Relaxed structures from a DFT study of a vacancy of Be next to a vacancy of O in BeO (P63mc)

They can include metastable forms and reference structures, such as a clean host or a free molecule. Learned potentials proposed many of the starting structures, and made any amorphous part.

A periodic cell (149 Be and 149 O atoms), relaxed in HSE06:
298
Lattice="13.4213 0 0 -6.7107 11.6232 0 0 0 13.0724" pbc="T T T"
Be -0.001 1.548 0.002
Be 2.676 1.548 0.005
Be 5.369 1.532 0.03
Be 8.051 1.532 0.03
Be 10.744 1.548 0.005
Be -1.337 3.881 0.004
Be 1.336 3.881 0.004
Be 4.009 3.906 0.023
Be 6.71 3.925 0.004
Be 9.411 3.906 0.023
Be -0.001 6.2 0.002
Be -2.69 10.837 0.004
Be -0.001 10.836 0.006
Be 2.689 10.837 0.004
O -0.001 1.549 1.647
O 2.683 1.549 1.646
O 10.737 1.549 1.646
O -1.342 3.873 1.647
O 1.341 3.873 1.647
O -2.68 6.2 1.648
O -0.001 6.2 1.648
O 2.678 6.2 1.648
O -4.024 8.526 1.645
O -1.342 8.525 1.646
O 1.341 8.525 1.646
O 4.023 8.526 1.645
O 6.71 8.523 1.645
O -5.369 10.849 1.646
O -2.685 10.849 1.647
O -0.001 10.847 1.649
O 2.683 10.849 1.647
O 5.368 10.849 1.646
O 5.366 1.544 1.656
O 8.054 1.544 1.656
O 6.71 3.842 1.671
O 4.026 3.871 1.655
O 9.394 3.871 1.655
O 5.353 6.205 1.672
O 8.067 6.205 1.672
Be 6.71 5.428 2.144
Be 1.339 0.77 2.178
Be 4.019 0.769 2.183
Be 6.71 0.768 2.187
Be 9.401 0.769 2.183
Be 12.081 0.77 2.178
Be -0.001 3.099 2.179
Be 2.681 3.099 2.181
Be 5.37 3.099 2.19
Be 8.05 3.099 2.19
Be 10.739 3.099 2.181
Be -1.343 5.428 2.178
Be 1.342 5.428 2.178
Be 4.028 5.436 2.179
Be 9.392 5.436 2.179
Be -2.687 7.749 2.175
Be -0.001 7.749 2.178
Be 2.686 7.749 2.175
Be 5.368 7.745 2.172
Be 8.053 7.745 2.172
Be -4.03 10.068 2.176
Be -1.345 10.069 2.18
Be 1.343 10.069 2.18
Be 4.029 10.068 2.176
Be 6.71 10.066 2.174
O 1.341 0.776 3.825
O 4.024 0.774 3.827
O 6.71 0.773 3.829
O 9.396 0.774 3.827
O 12.079 0.776 3.825
O -0.001 3.099 3.825
O 2.681 3.098 3.825
O 5.368 3.098 3.843
O 8.052 3.098 3.843
O 10.739 3.098 3.825
O -1.341 5.424 3.825
O 1.34 5.424 3.825
O 4.019 5.423 3.828
O 6.71 5.419 3.831
O 9.401 5.423 3.828
O -2.683 7.751 3.824
O -0.001 7.75 3.825
O 2.682 7.751 3.824
O 5.367 7.755 3.825
O 8.053 7.755 3.825
O -4.026 10.076 3.824
O -1.343 10.075 3.827
O 1.341 10.075 3.827
O 4.025 10.076 3.824
O 6.71 10.077 3.822
Be 4.016 3.88 4.35
Be 6.71 3.884 4.348
Be 9.404 3.88 4.35
Be 5.365 6.206 4.342
Be 8.055 6.206 4.342
Be -0.001 1.549 4.356
Be 2.68 1.549 4.357
Be 5.365 1.543 4.353
Be 8.055 1.543 4.353
Be 10.74 1.549 4.357
Be -1.34 3.877 4.356
Be 1.339 3.877 4.356
Be -2.682 6.203 4.356
Be -0.001 6.201 4.356
Be 2.681 6.203 4.356
Be -4.028 8.524 4.355
Be -1.344 8.522 4.357
Be 1.342 8.522 4.357
Be 4.026 8.524 4.355
Be 6.71 8.526 4.353
Be -5.371 10.846 4.356
Be -2.688 10.845 4.357
Be -0.001 10.843 4.358
Be 2.686 10.845 4.357
Be 5.369 10.846 4.356
O -0.001 1.55 6.003
O 2.683 1.55 6.006
O 5.365 1.544 6.003
O 8.055 1.544 6.003
O 10.737 1.55 6.006
O -1.341 3.875 6.003
O 1.34 3.875 6.003
O 4.017 3.873 5.996
O 9.403 3.873 5.996
O -2.681 6.203 6
O -0.001 6.202 6.002
O 2.679 6.203 6
O 5.361 6.209 5.99
O 8.059 6.209 5.99
O -4.022 8.529 6
O -1.341 8.527 6.004
O 1.34 8.527 6.004
O 4.021 8.529 6
O 6.71 8.53 5.996
O -5.369 10.851 6.002
O -2.684 10.85 6.005
O -0.001 10.851 6.007
O 2.683 10.85 6.005
O 5.367 10.851 6.002
O 6.71 3.877 6.057
Be 1.339 0.772 6.536
Be 4.018 0.768 6.536
Be 6.71 0.769 6.534
Be 9.402 0.768 6.536
Be 12.081 0.772 6.536
Be -0.001 3.1 6.534
Be 2.673 3.1 6.534
Be 5.325 3.081 6.489
Be 8.095 3.081 6.489
Be 10.747 3.1 6.534
Be -1.341 5.429 6.536
Be 1.34 5.429 6.536
Be 4.02 5.435 6.534
Be 9.4 5.435 6.534
Be 6.71 5.497 6.506
Be -2.686 7.752 6.539
Be -0.001 7.75 6.537
Be 2.684 7.752 6.539
Be 5.365 7.762 6.538
Be 8.055 7.762 6.538
Be -4.029 10.072 6.537
Be -1.344 10.071 6.537
Be 1.343 10.071 6.537
Be 4.028 10.072 6.537
Be 6.71 10.072 6.537
O 1.343 0.778 8.183
O 4.031 0.783 8.187
O 6.71 0.786 8.19
O 9.389 0.783 8.187
O 12.077 0.778 8.183
O -0.001 3.098 8.18
O 2.684 3.099 8.183
O 5.37 3.106 8.175
O 8.05 3.106 8.175
O 10.736 3.099 8.183
Be 6.71 3.907 8.189
O -1.339 5.424 8.179
O 1.337 5.424 8.179
O 4.013 5.415 8.163
O 6.71 5.441 8.16
O 9.407 5.415 8.163
O -2.683 7.75 8.182
O -0.001 7.751 8.182
O 2.682 7.75 8.182
O 5.367 7.762 8.163
O 8.053 7.762 8.163
O -4.024 10.081 8.18
O -1.341 10.079 8.184
O 1.339 10.079 8.184
O 4.023 10.081 8.18
O 6.71 10.08 8.18
Be -0.001 1.549 8.713
Be 2.678 1.551 8.712
Be 5.369 1.553 8.705
Be 8.051 1.553 8.705
Be 10.742 1.551 8.712
Be -1.337 3.881 8.708
Be 1.336 3.881 8.708
Be 4.015 3.896 8.706
Be 9.405 3.896 8.706
Be -2.685 6.201 8.723
Be -0.001 6.202 8.716
Be 2.684 6.201 8.723
Be -4.034 8.521 8.725
Be -1.345 8.522 8.717
Be 1.343 8.522 8.717
Be 4.033 8.521 8.725
Be 6.71 8.516 8.718
Be -5.371 10.844 8.716
Be -2.688 10.844 8.712
Be -0.001 10.846 8.717
Be 2.686 10.844 8.712
Be 5.37 10.844 8.716
Be 5.353 6.213 8.769
Be 8.067 6.213 8.769
O 5.238 6.253 10.307
O 8.182 6.253 10.307
O -0.001 1.55 10.361
O 2.683 1.551 10.366
O 5.372 1.576 10.367
O 8.048 1.576 10.367
O 10.737 1.551 10.366
O -1.332 3.875 10.358
O 1.331 3.875 10.358
O 4.017 3.864 10.358
O 9.403 3.864 10.358
O -2.65 6.196 10.362
O -0.001 6.202 10.361
O 2.649 6.196 10.362
O -4.011 8.548 10.36
O -1.337 8.532 10.361
O 1.336 8.532 10.361
O 4.01 8.548 10.36
O 6.71 8.522 10.351
O -5.369 10.851 10.361
O -2.681 10.853 10.36
O -0.001 10.868 10.366
O 2.679 10.853 10.36
O 5.368 10.851 10.361
Be 3.995 0.738 10.899
Be 9.426 0.738 10.899
Be 1.333 0.764 10.896
Be 6.71 0.775 10.916
Be 12.088 0.764 10.896
Be -0.001 3.098 10.895
Be 2.634 3.106 10.895
Be 10.786 3.106 10.895
Be -1.337 5.435 10.897
Be 1.336 5.435 10.897
Be 4.054 5.47 10.893
Be 9.366 5.47 10.893
Be -2.691 7.748 10.887
Be 2.69 7.748 10.887
Be 5.378 7.691 10.878
Be 8.042 7.691 10.878
Be -0.001 7.751 10.893
Be 6.71 10.05 10.89
Be -4.034 10.062 10.894
Be -1.343 10.069 10.896
Be 1.341 10.069 10.896
Be 4.033 10.062 10.894
Be 5.047 2.945 11.031
Be 8.373 2.945 11.031
O 1.341 0.775 12.54
O 4.027 0.776 12.539
O 6.71 0.776 12.549
O 9.393 0.776 12.539
O 12.079 0.775 12.54
O -0.001 3.097 12.54
O 2.682 3.099 12.539
O 5.357 3.088 12.535
O 8.063 3.088 12.535
O 10.738 3.099 12.539
O -1.338 5.422 12.544
O 1.337 5.422 12.544
O 4.016 5.419 12.546
O 9.404 5.419 12.546
O -2.683 7.749 12.538
O -0.001 7.75 12.541
O 2.682 7.749 12.538
O 5.368 7.745 12.54
O 8.052 7.745 12.54
O -4.026 10.076 12.541
O -1.342 10.075 12.541
O 1.341 10.075 12.541
O 4.025 10.076 12.541
O 6.71 10.072 12.538
O 6.71 5.4 12.686
Be 5.409 6.176 13.041
Be 8.011 6.176 13.041
Be -2.69 6.201 13.069
Be 2.689 6.201 13.069
Be -4.039 8.51 13.063
Be -1.346 8.518 13.071
Be 1.345 8.518 13.071
Be 4.038 8.51 13.063
Be 6.71 8.504 13.059
Be -5.373 10.839 13.07
Be 5.372 10.839 13.07

A periodic cell (149 Be and 149 O atoms, charge -1, net moment 1 μB), relaxed in HSE06:
298
Lattice="13.4213 0 0 -6.7107 11.6232 0 0 0 13.0724" pbc="T T T"
Be -0.001 1.55 -0.001
Be 2.683 1.552 -0.001
Be 5.37 1.551 0.003
Be 8.05 1.552 0.003
Be 10.737 1.552 -0.001
Be -0.001 6.198 0
Be -2.688 10.845 0
Be -0.001 10.845 0
Be 2.687 10.845 0
O -0.001 1.55 1.647
O 2.683 1.549 1.646
O 5.366 1.545 1.646
O 8.054 1.545 1.646
O 10.737 1.549 1.646
O -1.343 3.873 1.647
O 1.341 3.873 1.647
O 4.027 3.872 1.647
O 9.393 3.872 1.647
O -2.68 6.2 1.649
O -0.001 6.2 1.649
O 2.679 6.2 1.649
O -4.024 8.528 1.647
O -1.342 8.524 1.646
O 1.341 8.524 1.646
O 4.023 8.528 1.647
O 6.71 8.525 1.649
O -5.369 10.849 1.647
O -2.684 10.849 1.647
O -0.001 10.847 1.647
O 2.683 10.849 1.647
O 5.368 10.849 1.647
O 6.71 3.846 1.67
O 5.35 6.209 1.673
O 8.07 6.209 1.673
Be 6.71 5.427 2.139
Be 1.341 0.773 2.177
Be 4.025 0.774 2.177
Be 6.71 0.775 2.177
Be 9.395 0.774 2.177
Be 12.079 0.773 2.177
Be -0.001 3.1 2.177
Be 2.687 3.102 2.176
Be 5.373 3.1 2.181
Be 8.047 3.101 2.181
Be 10.733 3.102 2.176
Be -1.344 5.426 2.177
Be 1.343 5.426 2.177
Be 4.031 5.431 2.177
Be 9.39 5.432 2.177
Be -2.688 7.748 2.175
Be -0.001 7.749 2.177
Be 2.687 7.748 2.175
Be 5.367 7.743 2.176
Be 8.053 7.743 2.175
Be -4.028 10.07 2.175
Be -1.344 10.072 2.177
Be 1.342 10.072 2.177
Be 4.027 10.07 2.175
Be 6.71 10.067 2.174
O 1.341 0.776 3.825
O 4.025 0.774 3.825
O 6.71 0.774 3.825
O 9.395 0.774 3.825
O 12.079 0.776 3.825
O -0.001 3.099 3.825
O 2.682 3.098 3.824
O 5.365 3.096 3.832
O 8.055 3.096 3.832
O 10.738 3.098 3.824
O -1.341 5.424 3.825
O 1.34 5.424 3.825
O 4.021 5.422 3.83
O 6.71 5.423 3.823
O 9.399 5.422 3.83
O -2.684 7.749 3.825
O -0.001 7.749 3.825
O 2.683 7.749 3.825
O 5.367 7.753 3.83
O 8.053 7.753 3.83
O -4.026 10.075 3.825
O -1.343 10.073 3.826
O 1.341 10.074 3.826
O 4.025 10.075 3.825
O 6.71 10.076 3.824
Be 6.71 3.882 4.35
Be -0.001 1.55 4.357
Be 2.683 1.55 4.357
Be 5.367 1.55 4.356
Be 8.053 1.55 4.356
Be 10.737 1.55 4.357
Be -1.343 3.875 4.357
Be 1.342 3.875 4.357
Be 4.024 3.877 4.356
Be 9.396 3.877 4.356
Be -2.686 6.199 4.358
Be -0.001 6.199 4.357
Be 2.685 6.199 4.358
Be 5.372 6.198 4.352
Be 8.048 6.198 4.352
Be -4.029 8.522 4.358
Be -1.344 8.522 4.358
Be 1.343 8.522 4.358
Be 4.028 8.522 4.358
Be 6.71 8.523 4.357
Be -5.37 10.847 4.357
Be -2.686 10.847 4.357
Be -0.001 10.847 4.357
Be 2.685 10.847 4.357
Be 5.369 10.847 4.357
O -0.001 1.55 6.004
O 2.684 1.549 6.004
O 5.368 1.548 6.005
O 8.052 1.548 6.005
O 10.736 1.55 6.004
O -1.343 3.874 6.003
O 1.342 3.874 6.003
O 4.025 3.871 6.001
O 6.71 3.875 6.007
O 9.396 3.871 6.001
O -2.682 6.201 6.001
O -0.001 6.2 6.003
O 2.681 6.201 6.001
O 5.369 6.199 6.001
O 8.052 6.199 6.001
O -4.024 8.526 6.001
O -1.342 8.524 6.004
O 1.341 8.525 6.004
O 4.023 8.526 6.001
O 6.71 8.528 5.998
O -5.368 10.85 6.003
O -2.684 10.849 6.004
O -0.001 10.849 6.005
O 2.683 10.849 6.004
O 5.367 10.85 6.003
Be 1.341 0.773 6.537
Be 4.025 0.774 6.537
Be 6.71 0.774 6.537
Be 9.396 0.774 6.537
Be 12.079 0.773 6.537
Be -0.001 3.1 6.537
Be 2.684 3.101 6.538
Be 5.364 3.101 6.521
Be 8.056 3.101 6.521
Be 10.736 3.101 6.538
Be -1.344 5.426 6.539
Be 1.343 5.426 6.539
Be 4.027 5.428 6.54
Be 6.71 5.437 6.546
Be 9.393 5.428 6.54
Be -2.688 7.748 6.541
Be -0.001 7.748 6.539
Be 2.687 7.748 6.541
Be 5.37 7.75 6.542
Be 8.051 7.749 6.542
Be -4.028 10.071 6.539
Be -1.344 10.072 6.538
Be 1.343 10.072 6.538
Be 4.027 10.071 6.539
Be 6.71 10.07 6.539
O 1.342 0.777 8.182
O 4.028 0.778 8.183
O 6.71 0.776 8.185
O 9.392 0.778 8.183
O 12.078 0.777 8.182
O -0.001 3.099 8.182
O 2.685 3.098 8.183
O 5.372 3.1 8.181
O 8.049 3.1 8.181
O 10.735 3.098 8.183
O -1.339 5.422 8.18
O 1.338 5.422 8.18
O 4.013 5.414 8.166
O 6.71 5.413 8.196
O 9.407 5.414 8.166
O -2.685 7.749 8.183
O -0.001 7.749 8.183
O 2.683 7.749 8.183
O 5.37 7.761 8.166
O 8.051 7.761 8.166
O -4.026 10.079 8.18
O -1.342 10.075 8.183
O 1.341 10.075 8.183
O 4.024 10.079 8.18
O 6.71 10.081 8.18
Be 6.71 3.885 8.605
Be -0.001 1.55 8.715
Be 2.683 1.552 8.716
Be 5.37 1.551 8.716
Be 8.05 1.551 8.716
Be 10.737 1.552 8.716
Be -1.343 3.877 8.715
Be 1.342 3.877 8.715
Be 4.027 3.889 8.715
Be 9.393 3.889 8.715
Be -2.691 6.196 8.726
Be -0.001 6.197 8.718
Be 2.689 6.196 8.726
Be -4.036 8.519 8.727
Be -1.346 8.52 8.719
Be 1.345 8.52 8.719
Be 4.035 8.519 8.727
Be 6.71 8.514 8.72
Be -5.37 10.845 8.717
Be -2.687 10.847 8.717
Be -0.001 10.846 8.717
Be 2.686 10.847 8.717
Be 5.369 10.845 8.717
Be 5.362 6.204 8.776
Be 8.058 6.204 8.776
O 5.232 6.269 10.311
O 8.189 6.269 10.311
O 5.365 1.548 10.363
O 8.055 1.548 10.363
O -0.001 1.551 10.361
O 2.684 1.551 10.363
O 10.737 1.551 10.363
O -1.342 3.872 10.361
O 1.341 3.871 10.361
O 4.038 3.867 10.357
O 9.382 3.867 10.357
O -2.65 6.196 10.362
O -0.001 6.198 10.362
O 2.649 6.196 10.362
O -1.338 8.528 10.361
O 1.337 8.528 10.362
O 6.71 8.528 10.354
O -4.009 8.554 10.361
O 4.008 8.554 10.361
O -5.369 10.854 10.361
O -2.681 10.855 10.362
O -0.001 10.853 10.363
O 2.68 10.856 10.362
O 5.368 10.854 10.361
Be 1.339 0.772 10.894
Be 4.017 0.767 10.897
Be 6.71 0.776 10.899
Be 9.404 0.767 10.897
Be 12.081 0.772 10.894
Be -0.001 3.1 10.894
Be 2.682 3.105 10.894
Be 5.299 3.062 10.923
Be 8.121 3.062 10.923
Be 10.739 3.105 10.894
Be -1.342 5.429 10.896
Be 1.34 5.429 10.896
Be 4.063 5.457 10.888
Be 9.357 5.458 10.888
Be -2.693 7.745 10.887
Be -0.001 7.748 10.892
Be 2.692 7.745 10.887
Be 5.376 7.699 10.881
Be 8.044 7.699 10.881
Be -4.028 10.07 10.894
Be -1.344 10.072 10.893
Be 1.343 10.072 10.893
Be 4.027 10.07 10.894
Be 6.71 10.055 10.89
O 1.341 0.776 12.541
O 4.026 0.775 12.541
O 6.71 0.774 12.542
O 9.394 0.775 12.541
O 12.079 0.776 12.541
O -0.001 3.099 12.541
O 2.684 3.099 12.539
O 5.367 3.095 12.526
O 8.053 3.095 12.526
O 10.736 3.1 12.539
O -1.339 5.422 12.545
O 1.338 5.422 12.545
O 4.018 5.421 12.545
O 9.402 5.421 12.545
O -2.684 7.749 12.54
O -0.001 7.748 12.541
O 2.683 7.749 12.54
O 5.367 7.753 12.543
O 8.053 7.753 12.543
O -4.026 10.078 12.543
O -1.343 10.074 12.541
O 1.341 10.074 12.541
O 4.025 10.078 12.543
O 6.71 10.076 12.54
O 6.71 5.413 12.699
Be 5.407 6.178 13.041
Be 8.013 6.178 13.041
Be -1.344 3.877 13.071
Be 1.342 3.877 13.071
Be 4.029 3.892 13.069
Be 6.71 3.923 13.057
Be 9.391 3.892 13.069
Be -2.695 6.197 13.067
Be 2.694 6.197 13.067
Be -4.039 8.514 13.064
Be -1.347 8.519 13.069
Be 1.346 8.519 13.069
Be 4.038 8.514 13.064
Be 6.71 8.507 13.061
Be -5.371 10.843 13.069
Be 5.37 10.843 13.069

A periodic cell (149 Be and 149 O atoms, charge -2), relaxed in HSE06:
298
Lattice="13.4213 0 0 -6.7107 11.6232 0 0 0 13.0724" pbc="T T T"
O 0 1.549 1.646
O 2.683 1.549 1.645
O 10.738 1.549 1.645
O -1.341 3.875 1.646
O 1.34 3.875 1.646
O 6.71 3.875 1.644
O -2.682 6.201 1.646
O 0 6.2 1.646
O 2.681 6.201 1.646
O -4.026 8.525 1.646
O -1.342 8.524 1.646
O 1.341 8.524 1.646
O 4.025 8.525 1.646
O 6.71 8.525 1.645
O -5.369 10.849 1.646
O -2.685 10.847 1.646
O 0 10.845 1.646
O 2.684 10.847 1.646
O 5.368 10.849 1.646
O 5.367 1.545 1.651
O 8.053 1.545 1.651
O 4.021 3.876 1.651
O 9.399 3.876 1.651
O 5.364 6.203 1.651
O 8.056 6.203 1.651
Be 1.344 0.776 2.18
Be 4.029 0.777 2.18
Be 6.71 0.777 2.179
Be 9.392 0.777 2.18
Be 12.077 0.776 2.18
Be 0 3.101 2.179
Be 2.687 3.101 2.18
Be 5.376 3.104 2.175
Be 8.045 3.104 2.175
Be 10.733 3.101 2.18
Be -1.344 5.424 2.178
Be 1.343 5.424 2.178
Be 4.028 5.423 2.179
Be 6.71 5.415 2.175
Be 9.393 5.423 2.179
Be -2.686 7.748 2.178
Be 0 7.749 2.179
Be 2.685 7.748 2.178
Be 5.369 7.745 2.18
Be 8.052 7.745 2.18
Be -4.026 10.073 2.179
Be -1.342 10.075 2.178
Be 1.341 10.075 2.178
Be 4.025 10.073 2.179
Be 6.71 10.071 2.18
O 1.341 0.774 3.826
O 4.022 0.773 3.822
O 6.71 0.771 3.818
O 9.398 0.773 3.822
O 12.08 0.775 3.826
O 0 3.099 3.824
O 2.68 3.097 3.822
O 5.367 3.099 3.821
O 8.053 3.099 3.821
O 10.74 3.097 3.822
O -1.341 5.424 3.823
O 1.341 5.424 3.823
O 4.022 5.427 3.818
O 6.71 5.425 3.821
O 9.398 5.427 3.818
O -2.684 7.75 3.823
O 0 7.749 3.824
O 2.683 7.75 3.823
O 5.368 7.753 3.822
O 8.052 7.753 3.822
O -4.028 10.074 3.824
O -1.343 10.073 3.823
O 1.342 10.073 3.823
O 4.027 10.074 3.824
O 6.71 10.075 3.826
Be 0 1.55 4.361
Be 2.687 1.552 4.364
Be 5.371 1.554 4.365
Be 8.05 1.554 4.365
Be 10.733 1.552 4.364
Be -1.345 3.873 4.362
Be 1.344 3.873 4.362
Be 4.031 3.875 4.365
Be 6.71 3.875 4.386
Be 9.389 3.875 4.365
Be -2.689 6.197 4.362
Be 0 6.198 4.36
Be 2.688 6.197 4.362
Be 5.371 6.195 4.365
Be 8.05 6.195 4.365
Be -4.029 8.522 4.362
Be -1.344 8.525 4.36
Be 1.343 8.525 4.36
Be 4.029 8.522 4.362
Be 6.71 8.52 4.364
Be -5.369 10.848 4.361
Be 5.368 10.848 4.361
Be -2.685 10.852 4.362
Be 0 10.853 4.362
Be 2.684 10.852 4.362
O 2.684 1.55 6.005
O 5.369 1.534 5.986
O 8.051 1.534 5.986
O 10.737 1.55 6.005
O 0 1.55 6.004
O -1.339 3.876 6.001
O 1.338 3.876 6.001
O 4.013 3.884 5.986
O 6.71 3.875 6.007
O 9.408 3.884 5.986
O -2.678 6.203 6.001
O 0 6.201 6.003
O 2.677 6.203 6.001
O 5.354 6.206 5.986
O 8.067 6.206 5.986
O -4.023 8.526 6.001
O -1.341 8.523 6.003
O 1.34 8.523 6.003
O 4.022 8.526 6.002
O 6.71 8.524 6.005
O -5.369 10.848 6.004
O -2.685 10.844 6.001
O 0 10.841 6.001
O 2.684 10.844 6.002
O 5.368 10.848 6.004
Be 1.346 0.778 6.542
Be 6.71 0.787 6.542
Be 12.074 0.778 6.542
Be 0 3.103 6.541
Be -1.346 5.424 6.539
Be 1.345 5.424 6.539
Be 4.036 5.418 6.542
Be 9.384 5.418 6.542
Be -2.687 7.747 6.539
Be 0 7.749 6.538
Be 2.686 7.747 6.539
Be -4.024 10.072 6.541
Be -1.341 10.076 6.539
Be 1.341 10.076 6.539
Be 4.023 10.072 6.541
Be 6.71 10.068 6.542
Be 4.038 0.782 6.55
Be 9.382 0.782 6.55
Be 2.696 3.107 6.55
Be 5.377 3.105 6.597
Be 8.044 3.105 6.597
Be 10.724 3.107 6.55
Be 6.71 5.414 6.597
Be 5.368 7.735 6.55
Be 8.052 7.735 6.55
O 5.229 3.02 8.131
O 8.191 3.02 8.131
O 6.71 5.584 8.131
O 4.01 0.744 8.185
O 9.411 0.744 8.185
O 1.338 0.773 8.184
O 6.71 0.768 8.176
O 12.083 0.773 8.184
O 0 3.101 8.185
O 2.649 3.101 8.185
O 10.772 3.101 8.185
O -1.339 5.428 8.183
O 1.338 5.428 8.183
O 4.02 5.428 8.176
O 9.401 5.428 8.176
O 0 7.749 8.183
O -2.68 7.75 8.183
O 2.679 7.75 8.183
O 5.349 7.779 8.186
O 8.071 7.779 8.185
O -4.025 10.073 8.185
O -1.341 10.069 8.183
O 1.34 10.069 8.183
O 4.024 10.073 8.185
O 6.71 10.078 8.184
Be 0 1.552 8.713
Be 2.695 1.557 8.707
Be 5.378 1.603 8.705
Be 8.043 1.603 8.705
Be 10.725 1.557 8.707
Be -1.345 3.873 8.716
Be 1.345 3.873 8.716
Be 4.077 3.856 8.705
Be 9.344 3.856 8.705
Be -2.701 6.19 8.712
Be 0 6.198 8.714
Be 2.7 6.19 8.712
Be 5.409 6.164 8.705
Be 8.011 6.164 8.705
Be -4.029 8.522 8.716
Be -1.344 8.524 8.714
Be 1.343 8.524 8.714
Be 4.029 8.522 8.716
Be 6.71 8.51 8.707
Be -5.367 10.848 8.713
Be 5.367 10.848 8.713
Be -2.684 10.852 8.716
Be 0 10.867 8.712
Be 2.684 10.852 8.716
O 0 1.551 10.363
O 2.687 1.552 10.362
O 5.38 1.568 10.368
O 8.04 1.568 10.368
O 10.734 1.552 10.362
O -1.345 3.876 10.367
O 1.344 3.876 10.367
O 4.048 3.876 10.368
O 9.373 3.876 10.368
O -2.687 6.198 10.364
O 0 6.2 10.364
O 2.686 6.198 10.364
O 5.378 6.18 10.368
O 8.043 6.18 10.368
O -4.027 8.521 10.367
O -1.342 8.523 10.364
O 1.341 8.523 10.364
O 4.026 8.521 10.367
O 6.71 8.52 10.362
O -5.368 10.848 10.363
O -2.682 10.85 10.367
O 2.681 10.85 10.367
O 5.367 10.848 10.363
O 0 10.851 10.364
Be 1.348 0.779 10.888
Be 4.046 0.798 10.884
Be 6.71 0.804 10.882
Be 9.374 0.798 10.884
Be 12.072 0.779 10.888
Be 0 3.103 10.891
Be 2.714 3.105 10.884
Be 10.707 3.105 10.884
Be 5.49 3.17 10.869
Be 7.931 3.17 10.869
Be 6.71 5.284 10.869
Be -1.35 5.423 10.889
Be 1.349 5.423 10.889
Be 4.051 5.41 10.882
Be 9.369 5.41 10.882
Be -2.689 7.743 10.889
Be 0 7.749 10.891
Be 2.688 7.743 10.889
Be 5.378 7.72 10.884
Be 8.042 7.72 10.884
Be -4.024 10.072 10.891
Be -1.34 10.08 10.889
Be 1.339 10.08 10.889
Be 4.023 10.072 10.891
Be 6.71 10.066 10.888
O 1.341 0.775 12.54
O 4.024 0.772 12.541
O 6.71 0.773 12.546
O 9.396 0.772 12.541
O 12.079 0.775 12.54
O 0 3.099 12.542
O 2.681 3.1 12.541
O 10.74 3.1 12.541
O -1.342 5.425 12.541
O 1.341 5.425 12.541
O 4.024 5.425 12.546
O 9.396 5.425 12.546
O -2.684 7.749 12.541
O 0 7.749 12.541
O 2.683 7.749 12.541
O 5.367 7.752 12.541
O 8.054 7.752 12.541
O -4.027 10.074 12.542
O -1.342 10.073 12.541
O 1.341 10.073 12.541
O 4.026 10.074 12.542
O 6.71 10.074 12.54
O 5.351 3.09 12.568
O 8.069 3.09 12.568
O 6.71 5.444 12.568
Be 6.71 3.875 13.012
Be 0 1.55 13.069
Be 2.688 1.552 13.067
Be 5.368 1.557 13.068
Be 8.052 1.557 13.068
Be 10.732 1.552 13.067
Be -1.346 3.873 13.067
Be 1.345 3.873 13.067
Be 4.032 3.871 13.068
Be 9.388 3.871 13.068
Be -2.691 6.196 13.068
Be 0 6.198 13.07
Be 2.69 6.196 13.068
Be 5.375 6.196 13.068
Be 8.046 6.196 13.068
Be -4.03 8.522 13.067
Be -1.344 8.525 13.07
Be 1.343 8.525 13.07
Be 4.029 8.522 13.067
Be 6.71 8.519 13.067
Be -5.369 10.848 13.069
Be 5.368 10.848 13.069
Be -2.684 10.852 13.068
Be 0 10.855 13.068
Be 2.683 10.852 13.068
